Relaxed crystal structures

PrTa3O9 (P21/m), relaxed in r2SCAN:
{"group": "P2_1/m", "cell": {"a": 6.552, "b": 7.695, "c": 6.264, "beta": 93.88}, "sites": [["Pr", "2e", 0.0489, 0.25, 0.4655], ["Ta", "2d", 0.5, 0, 0.5], ["Ta", "4f", 0.7633, 1.0004, 0.0687], ["O", "4f", 0.4561, 0.9825, 0.1813], ["O", "4f", 0.0704, 1.0381, 0.1744], ["O", "4f", 0.7807, 0.0305, 0.4173], ["O", "2e", 0.7546, 0.25, 0.0832], ["O", "2e", 0.2096, 0.25, 0.8519], ["O", "2e", 0.435, 0.25, 0.4718]]}
